Relaxed point defects in LiAl3As2Te2 (P-4m2)

Each is one defect in a periodic cell, named by the atoms that it adds and removes. Nearby atoms may have rearranged, and its site needn't be the most stable one. Unless it was free, the lattice is the bulk crystal's, which may come from another functional.

Al in place of one Te atom (Al25As16Li8Te15, charge +1), relaxed in r2SCAN:
64
Lattice="8.2308 8.2308 0 -8.2308 8.2308 0 0 0 12.3211" pbc="T T T"
Li -4.118 4.158 0.005
Li 4.06 8.228 0.002
Li 0.015 4.14 0.114
Li -0.014 15.665 0.692
Te -2.067 4.126 1.767
Te 2.101 4.127 1.77
Te -2.012 8.248 1.768
Te 2.022 8.245 1.784
Te -6.067 8.274 1.803
Te 6.061 8.286 1.821
Te -2.031 12.424 1.754
Te 2.055 12.41 1.76
Al -2.026 10.331 3.348
Al -2.058 2.111 3.422
Al 2.074 2.102 3.414
Al -6.129 6.202 3.417
Al -2.022 6.188 3.378
Al 2.036 6.189 3.395
Al 6.135 6.21 3.419
Al 2.044 10.327 3.362
As -4.073 10.33 4.748
As 0.008 2.089 4.775
As -4.062 6.169 4.772
As -0.001 6.159 4.805
As 4.082 6.183 4.79
As 0.004 10.317 4.763
As 4.093 10.328 4.761
As 0.001 14.441 4.754
Al 0.012 0.028 6.135
Al 0.005 8.247 6.145
Al -4.038 8.251 6.092
Al 4.07 8.266 6.126
Al -0.001 12.383 6.129
Al -4.098 4.124 6.176
Al 0 4.103 6.215
Al 4.102 4.127 6.17
As -6.097 8.258 7.434
As 6.14 8.288 7.492
As -2.05 12.372 7.531
As 2.043 12.37 7.529
As -2.068 4.081 7.608
As 2.067 4.08 7.585
As -2.035 8.249 7.551
As 2.039 8.246 7.557
Al -6.066 6.233 8.813
Al 6.071 6.23 8.829
Al -2.063 6.174 8.917
Al 2.057 6.161 8.916
Al -2.071 10.32 8.918
Al 1.992 10.32 8.918
Al -6.093 10.231 8.979
Al 6.009 10.276 9.074
Al -0.036 1.191 10.01
Te 0.006 14.865 10.401
Te -0.006 6.063 10.541
Te -4.125 6.196 10.533
Te 4.115 6.196 10.535
Te -0.044 10.419 10.546
Te -4.06 10.302 10.579
Te 3.938 10.307 10.619
Li -4.039 8.237 12.308
Li 0.018 8.251 12.252
Li -4.078 12.373 12.312
Li 0.021 12.5 12.278

Al in place of one Te atom (Al25As16Li8Te15, charge +3), relaxed in r2SCAN:
64
Lattice="8.2308 8.2308 0 -8.2308 8.2308 0 0 0 12.3211" pbc="T T T"
Li 4.118 4.14 0.042
Li -4.089 4.152 0.045
Li -4.076 8.247 0.023
Li 4.084 8.243 0.034
Li 0.002 3.994 0.137
Li 0.014 12.331 0.124
Li -0.023 15.58 0.717
Te -2.069 4.172 1.819
Te 2.081 4.173 1.809
Te -6.102 8.3 1.799
Te -2.035 8.295 1.769
Te 2.033 8.296 1.777
Te 6.078 8.307 1.829
Te -2.071 12.437 1.798
Te 2.088 12.424 1.797
Al -2.064 2.128 3.418
Al 2.073 2.122 3.401
Al -6.125 6.242 3.408
Al 6.139 6.245 3.423
Al -2.03 6.256 3.389
Al 2.046 6.254 3.391
Al -2.027 10.342 3.378
Al 2.041 10.34 3.386
As 0.009 2.115 4.765
As -4.087 6.23 4.797
As 0.007 6.244 4.788
As 4.101 6.221 4.811
As -4.096 10.344 4.77
As 0.004 10.332 4.79
As 4.104 10.341 4.786
As 0.01 14.42 4.753
Al 0.021 0.026 6.038
Al -4.12 4.162 6.146
Al 0.012 4.173 6.119
Al -3.998 8.297 6.125
Al 4.004 8.293 6.135
Al 4.118 4.15 6.155
Al 0.004 8.286 6.183
Al 0.002 12.377 6.158
As -2.035 4.2 7.51
As 2.04 4.191 7.524
As -6.179 8.237 7.515
As 6.211 8.232 7.526
As -2.065 12.344 7.539
As 2.065 12.349 7.54
As -2.036 8.271 7.613
As 2.037 8.27 7.62
Al -6.068 10.386 8.818
Al 5.996 10.391 8.774
Al -6.049 6.144 8.876
Al 6.028 6.132 8.889
Al -2.056 6.203 8.974
Al 2.027 6.197 8.978
Al -2.089 10.329 8.977
Al 2.06 10.333 8.979
Al 0.007 0.588 9.242
Te -0.012 14.646 10.427
Te -0.021 6.005 10.598
Te -4.122 6.197 10.575
Te 4.09 6.197 10.581
Te -4.203 10.31 10.581
Te 4.18 10.314 10.58
Te -0.016 10.393 10.586
Li 0.005 8.206 12.293

Al in place of one Te atom (Al25As16Li8Te15, charge -1), relaxed in r2SCAN:
64
Lattice="8.2308 8.2308 0 -8.2308 8.2308 0 0 0 12.3211" pbc="T T T"
Li 0.032 3.678 0.171
Li 0.033 0.314 0.395
Te -2.009 8.219 1.747
Te 2.059 8.216 1.735
Te -2.025 12.358 1.743
Te 2.06 12.365 1.726
Te -2.065 4.094 1.777
Te 2.109 4.092 1.785
Te -6.059 8.232 1.835
Te 6.111 8.224 1.825
Al -2.032 10.29 3.349
Al 2.033 10.293 3.331
Al -6.153 6.152 3.394
Al -2.055 6.161 3.37
Al 2.053 6.165 3.365
Al 6.153 6.154 3.4
Al -6.131 10.295 3.436
Al 6.146 10.292 3.419
As 0.003 14.391 4.748
As 0.003 2.06 4.766
As -4.097 6.156 4.764
As 0.002 6.172 4.751
As 4.09 6.153 4.762
As -4.053 10.296 4.785
As 0.003 10.288 4.76
As 4.056 10.296 4.76
Al -4.073 8.216 6.144
Al -0.007 8.22 6.15
Al 4.056 8.218 6.125
Al -0.004 12.354 6.15
Al 0.001 16.449 6.137
Al 0.001 4.12 6.157
Al 4.092 12.348 6.164
Al -4.105 12.35 6.178
As 6.115 8.237 7.435
As -2.082 4.089 7.503
As 2.067 4.084 7.521
As -6.134 8.249 7.459
As -2.031 8.214 7.574
As 2.016 8.214 7.565
As -2.034 12.371 7.569
As 2.022 12.374 7.563
Al -1.949 2.015 8.921
Al -2.068 6.106 8.912
Al 2.038 6.112 8.912
Al -6.169 6.257 8.883
Al 6.141 6.258 8.88
Al 2.026 10.298 8.94
Al 1.909 2.024 8.969
Al -2.063 10.297 8.951
Te -4.136 6.175 10.531
Te 4.104 6.179 10.529
Te -4.127 10.289 10.488
Te 4.097 10.288 10.459
Te -0.019 14.944 10.494
Al -0.049 1.791 10.552
Te -0.021 5.833 10.554
Te -0.017 10.351 10.583
Li 0.023 8.087 12.211
Li 0.012 12.636 12.204
Li -4.066 8.274 12.268
Li 4.141 8.287 12.259
Li -4.083 12.308 12.272
Li 4.145 12.293 12.262

Al in place of one Te atom (Al25As16Li8Te15, charge +2, atomic moments summing to 0.3 μB), relaxed in r2SCAN:
64
Lattice="8.2308 8.2308 0 -8.2308 8.2308 0 0 0 12.3211" pbc="T T T"
Li -4.101 8.247 0.014
Li 4.115 8.245 0.019
Li 0.017 12.222 0.045
Li 0.003 4.052 0.119
Li -0.014 14.859 1.177
Te -2.079 4.165 1.784
Te 2.094 4.166 1.774
Te -6.176 8.297 1.755
Te -2.042 8.297 1.755
Te 2.047 8.3 1.76
Te 6.171 8.301 1.765
Te -2.056 12.477 1.766
Te 2.075 12.472 1.766
Al -2.053 2.115 3.392
Al 2.06 2.114 3.384
Al -2.029 6.242 3.371
Al 2.037 6.242 3.372
Al -6.102 6.279 3.422
Al 6.106 6.284 3.428
Al -2.029 10.357 3.358
Al 2.04 10.359 3.363
As -4.093 10.35 4.743
As 0.002 14.456 4.74
As 0.005 2.119 4.76
As -4.065 6.222 4.786
As 0.003 6.221 4.778
As 4.073 6.223 4.795
As 0.004 10.345 4.764
As 4.101 10.346 4.753
Al 0.009 0.051 6.091
Al -4.043 8.295 6.119
Al 4.054 8.297 6.134
Al 0.001 12.401 6.133
Al -4.114 4.155 6.15
Al 0.004 4.155 6.151
Al 4.114 4.153 6.152
Al 0.003 8.283 6.15
As -2.053 4.149 7.543
As 2.054 4.147 7.542
As -6.154 8.258 7.476
As 6.174 8.265 7.498
As -2.052 12.379 7.534
As 2.049 12.379 7.534
As -2.04 8.271 7.562
As 2.04 8.27 7.567
Al -6.091 6.21 8.861
Al -2.06 6.2 8.93
Al 2.047 6.195 8.932
Al 6.077 6.205 8.87
Al -6.055 10.321 8.876
Al -2.075 10.33 8.925
Al 2.042 10.332 8.928
Al 6.02 10.338 8.898
Al -0.02 0.957 9.809
Te -4.123 6.214 10.538
Te 4.101 6.213 10.545
Te -0.021 10.337 10.533
Te -0.008 14.792 10.487
Te -0.01 6.012 10.551
Te -4.116 10.319 10.573
Te 4.071 10.321 10.584
Li -4.099 4.174 12.316
Li 4.13 4.165 12.313
Li 0.009 8.181 12.276

Al in place of one Li atom (Al25As16Li7Te16, charge +2), relaxed in r2SCAN:
64
Lattice="8.2308 8.2308 0 -8.2308 8.2308 0 0 0 12.3211" pbc="T T T"
Al -0.004 0.006 0.008
Li -4.097 4.123 -0.001
Li 0.014 4.215 0.069
Li 0.015 12.257 0.067
Te -6.131 8.234 1.633
Te 6.139 8.234 1.663
Te -2.058 4.138 1.773
Te 2.083 4.142 1.766
Te -2.065 8.233 1.789
Te 2.054 8.236 1.794
Te -2.057 12.33 1.772
Te 2.082 12.328 1.767
Al -2.048 2.118 3.385
Al 2.051 2.109 3.366
Al -2.052 6.184 3.401
Al 2.053 6.183 3.402
Al -2.051 10.283 3.401
Al 2.053 10.287 3.403
Al -2.049 14.35 3.385
Al 2.051 14.36 3.368
As 0.005 2.038 4.748
As 0.004 14.43 4.748
As -4.128 6.189 4.761
As 0 6.17 4.784
As 4.125 6.187 4.771
As -4.128 10.28 4.76
As 0 10.298 4.785
As 4.125 10.281 4.77
Al 0.002 4.106 6.149
Al 0.002 12.363 6.149
Al 0.001 0.003 6.159
Al -4.115 4.124 6.16
Al -4.119 8.235 6.161
Al 0.004 8.234 6.159
Al 4.124 8.234 6.172
Al -4.115 12.344 6.161
As -2.06 8.234 7.533
As 2.061 8.234 7.542
As -2.046 4.101 7.551
As 2.043 4.101 7.558
As -6.189 8.234 7.561
As 6.192 8.234 7.569
As -2.045 12.368 7.552
As 2.043 12.368 7.558
Al -6.126 6.195 8.943
Al -2.05 6.178 8.91
Al 2.038 6.178 8.92
Al 6.11 6.188 8.945
Al -6.126 10.275 8.942
Al -2.051 10.291 8.911
Al 2.039 10.291 8.919
Al 6.11 10.281 8.943
Te -4.098 6.163 10.545
Te -0.013 6.167 10.533
Te -4.098 10.307 10.545
Te -0.012 10.304 10.533
Te 4.08 6.165 10.556
Te 4.081 10.308 10.555
Te -0.014 2.081 10.661
Te -0.014 14.392 10.663
Li -3.989 8.235 12.231
Li 0.006 8.235 12.313
Li 4.01 8.237 12.253
Li -4.096 12.348 12.319

Al in place of one Li atom (Al25As16Li7Te16, charge +1, atomic moments summing to 0.4 μB), relaxed in r2SCAN:
64
Lattice="8.2308 8.2308 0 -8.2308 8.2308 0 0 0 12.3211" pbc="T T T"
Li -4.113 4.123 0.002
Li 0.029 4.179 0.046
Li -4.113 12.347 0.003
Li 0.029 12.291 0.047
Te 6.218 8.236 1.639
Te -2.053 4.139 1.764
Te 2.075 4.107 1.796
Te -6.086 8.235 1.844
Te -2.045 8.235 1.777
Te 2.086 8.234 1.773
Te -2.053 12.332 1.764
Te 2.075 12.362 1.796
Al -2.036 2.094 3.362
Al 2.074 2.089 3.449
Al -2.053 6.186 3.397
Al 2.057 6.179 3.388
Al -2.053 10.284 3.397
Al 2.057 10.289 3.388
Al -2.036 14.377 3.361
Al 2.074 14.38 3.449
As -0.009 2.05 4.771
As -4.101 6.175 4.795
As 0.003 6.174 4.777
As 4.132 6.191 4.752
As -4.101 10.293 4.795
As 0.003 10.294 4.777
As 4.131 10.279 4.752
As -0.009 14.418 4.771
Al -4.103 4.114 6.154
Al -0.008 4.116 6.156
Al -4.121 8.234 6.168
Al -0.007 8.234 6.157
Al 4.117 8.235 6.153
Al 8.216 8.234 6.166
Al -4.104 12.355 6.154
Al -0.009 12.353 6.156
As -2.062 4.123 7.543
As 2.046 4.111 7.545
As -2.066 8.235 7.547
As 2.053 8.234 7.534
As -2.063 12.345 7.543
As 2.046 12.358 7.545
As -6.193 8.234 7.556
As 6.167 8.234 7.557
Al -6.165 6.184 8.935
Al -2.075 6.18 8.925
Al 2.034 6.178 8.916
Al 6.102 6.168 8.909
Al -6.164 10.284 8.935
Al -2.074 10.289 8.926
Al 2.034 10.291 8.917
Al 6.102 10.301 8.908
Te -0.019 6.171 10.535
Te 4.075 6.161 10.543
Te -0.018 10.3 10.535
Te 4.076 10.307 10.543
Te -0.071 2.097 10.573
Te -4.131 6.179 10.553
Te -4.13 10.293 10.554
Te -0.072 14.373 10.573
Li 4.068 8.234 12.246
Al -8.057 8.235 12.271
Li -4.068 8.235 12.293
Li 0.021 8.235 12.312

Te in place of one As atom (Al48As31Li16Te33, charge +1), relaxed in r2SCAN:
128
Lattice="-16.4616 0 0 0 -16.4616 0 -8.2308 -8.2308 12.3211" pbc="T T T"
Li -12.345 -8.236 -0.001
Li -8.235 -8.243 0.006
Li -4.125 -8.236 0
Li -12.346 -4.123 -0.001
Li -8.235 -4.117 0.006
Li -4.124 -4.124 0
Te -14.398 -16.491 1.734
Te -2.064 -16.49 1.734
Te -14.399 -12.3 1.733
Te -2.065 -12.3 1.732
Te -10.286 -16.453 1.778
Te -6.176 -16.453 1.778
Te -10.287 -12.339 1.78
Te -6.177 -12.339 1.779
Te -14.407 -8.216 1.77
Te -10.291 -8.222 1.776
Te -6.176 -8.222 1.776
Te -2.059 -8.217 1.769
Te -14.408 -4.113 1.77
Te -10.292 -4.108 1.776
Te -6.176 -4.108 1.776
Te -2.059 -4.113 1.77
Al -14.181 -14.397 3.229
Al -2.28 -14.396 3.229
Al -18.543 -18.534 3.388
Al -14.383 -18.535 3.388
Al -10.282 -18.517 3.384
Al -6.183 -18.517 3.383
Al -10.252 -14.399 3.382
Al -6.212 -14.398 3.381
Al -18.543 -10.261 3.387
Al -14.383 -10.26 3.387
Al -10.282 -10.278 3.384
Al -6.183 -10.279 3.384
Al -18.525 -6.167 3.391
Al -14.402 -6.167 3.391
Al -10.288 -6.167 3.388
Al -6.178 -6.167 3.388
Te -16.464 -14.405 4.731
As -16.463 -18.555 4.752
As -12.34 -18.523 4.772
As -8.232 -18.52 4.771
As -4.125 -18.524 4.772
As -12.301 -14.403 4.786
As -8.231 -14.403 4.788
As -4.162 -14.403 4.783
As -16.463 -10.251 4.751
As -12.34 -10.283 4.771
As -8.232 -10.285 4.772
As -4.124 -10.281 4.771
As -16.464 -6.172 4.769
As -12.347 -6.172 4.772
As -8.233 -6.172 4.772
As -4.118 -6.172 4.772
Al -12.335 -16.481 6.158
Al -8.233 -16.469 6.157
Al -4.13 -16.48 6.156
Al -12.334 -12.328 6.158
Al -8.232 -12.339 6.157
Al -4.131 -12.328 6.155
Al -16.463 -8.209 6.166
Al -12.344 -8.226 6.159
Al -8.233 -8.228 6.155
Al -4.121 -8.225 6.16
Al -16.463 -4.137 6.167
Al -12.344 -4.122 6.159
Al -8.233 -4.117 6.155
Al -4.121 -4.122 6.16
Al -16.463 -16.639 6.274
Al -16.464 -12.171 6.272
As -18.523 -20.583 7.542
As -14.401 -20.582 7.542
As -10.289 -20.579 7.54
As -6.175 -20.579 7.54
As -10.287 -16.465 7.546
As -6.176 -16.465 7.546
As -10.286 -12.344 7.547
As -6.176 -12.344 7.546
As -18.523 -8.227 7.541
As -14.402 -8.228 7.541
As -10.288 -8.229 7.54
As -6.175 -8.23 7.54
As -18.543 -16.474 7.566
As -14.383 -16.474 7.566
As -18.543 -12.336 7.565
As -14.384 -12.336 7.565
Al -18.525 -18.545 8.948
Al -14.392 -18.545 8.949
Al -10.284 -18.527 8.927
Al -6.169 -18.527 8.927
Al -18.511 -14.405 8.948
Al -14.406 -14.405 8.947
Al -10.289 -14.405 8.927
Al -6.169 -14.405 8.927
Al -18.524 -10.266 8.948
Al -14.391 -10.266 8.949
Al -10.284 -10.283 8.927
Al -6.169 -10.283 8.927
Al -18.518 -6.175 8.933
Al -14.4 -6.175 8.932
Al -10.286 -6.174 8.923
Al -6.167 -6.174 8.922
Te -20.573 -22.639 10.539
Te -16.456 -22.639 10.54
Te -12.337 -22.639 10.538
Te -8.223 -22.639 10.527
Te -20.577 -18.523 10.547
Te -16.456 -18.522 10.544
Te -12.332 -18.522 10.548
Te -8.224 -18.52 10.537
Te -20.571 -14.407 10.54
Te -12.342 -14.408 10.542
Te -8.226 -14.407 10.535
Te -20.576 -10.293 10.547
Te -16.455 -10.294 10.544
Te -12.332 -10.294 10.548
Te -8.224 -10.295 10.536
Te -16.456 -14.408 10.553
Li -20.551 -20.583 12.3
Li -16.464 -20.587 12.318
Li -12.376 -20.584 12.299
Li -8.232 -20.591 12.279
Li -8.234 -16.466 12.311
Li -8.234 -12.354 12.311
Li -20.55 -8.239 12.299
Li -16.463 -8.236 12.317
Li -12.375 -8.239 12.3
Li -8.231 -8.231 12.28
